Relaxed surfaces of CaCoSi (P4/nmm)

Miller indices refer to the conventional cell with roughly a = 4.0 Å, c = 6.7 Å. A slab's termination, or an adsorbate's site, needn't be the most stable one. Unless it was free, the lattice is the bulk crystal's, which may come from another functional.

A (001) slab (4 Ca, 4 Co and 4 Si atoms), relaxed in RPBE:
12
Lattice="5.5496 0 0 0 5.5496 0 0 0 19.8867" pbc="T T F"
Ca 1.387 1.387 7.549
Ca 4.162 4.162 7.549
Si 4.162 1.387 8.743
Si 1.387 4.162 8.743
Co 0 0 9.943
Co 2.775 0 9.943
Co 0 2.775 9.943
Co 2.775 2.775 9.943
Si 1.387 1.387 11.144
Si 4.162 4.162 11.144
Ca 4.162 1.387 12.337
Ca 1.387 4.162 12.337

A (001) slab with H added as an adsorbate (4 Ca, 4 Co, 1 H and 4 Si atoms), relaxed in RPBE with the first 8 atoms held:
13
Lattice="5.5496 0 0 0 5.5496 0 0 0 19.8867" pbc="T T F"
Ca 1.387 1.387 6.299
Ca 4.162 4.162 6.299
Si 4.162 1.387 7.493
Si 1.387 4.162 7.493
Co 0 0 8.693
Co 2.775 0 8.693
Co 0 2.775 8.693
Co 2.775 2.775 8.693
Si 1.369 1.369 9.851
Si 4.18 4.18 9.851
Ca 4.06 1.49 11.183
Ca 1.49 4.06 11.182
H 2.775 2.775 12.548

A (001) slab with H added as an adsorbate (4 Ca, 4 Co, 1 H and 4 Si atoms), relaxed in RPBE with the first 8 atoms held:
13
Lattice="5.5496 0 0 0 5.5496 0 0 0 19.8867" pbc="T T F"
Ca 1.387 1.387 6.299
Ca 4.162 4.162 6.299
Si 4.162 1.387 7.493
Si 1.387 4.162 7.493
Co 0 0 8.693
Co 2.775 0 8.693
Co 0 2.775 8.693
Co 2.775 2.775 8.693
Si 1.387 1.387 9.818
Si 4.162 4.162 9.902
Ca 4.162 1.392 11.059
Ca 1.392 4.162 11.059
H 1.376 1.376 11.575

A (001) slab with N added as an adsorbate (4 Ca, 4 Co, 1 N and 4 Si atoms), relaxed in RPBE with the first 8 atoms held:
13
Lattice="5.5496 0 0 0 5.5496 0 0 0 19.8867" pbc="T T F"
Ca 1.387 1.387 6.299
Ca 4.162 4.162 6.299
Si 4.162 1.387 7.493
Si 1.387 4.162 7.493
Co 0 0 8.693
Co 2.775 0 8.693
Co 0 2.775 8.693
Co 2.775 2.775 8.693
Si 1.371 1.404 9.928
Si 4.171 4.153 9.852
Ca 4.043 1.373 11.225
Ca 1.402 4.281 11.225
N 1.587 1.187 11.629

A (001) slab with N added as an adsorbate (4 Ca, 4 Co, 1 N and 4 Si atoms), relaxed in RPBE with the first 8 atoms held:
13
Lattice="5.5496 0 0 0 5.5496 0 0 0 19.8867" pbc="T T F"
Ca 1.387 1.387 6.299
Ca 4.162 4.162 6.299
Si 4.162 1.387 7.493
Si 1.387 4.162 7.493
Co 0 0 8.693
Co 2.775 0 8.693
Co 0 2.775 8.693
Co 2.775 2.775 8.693
Si 1.397 1.387 9.853
Si 4.145 4.162 9.925
Ca 4.179 1.387 11.218
Ca 1.267 4.162 11.232
N 4.358 4.162 11.637
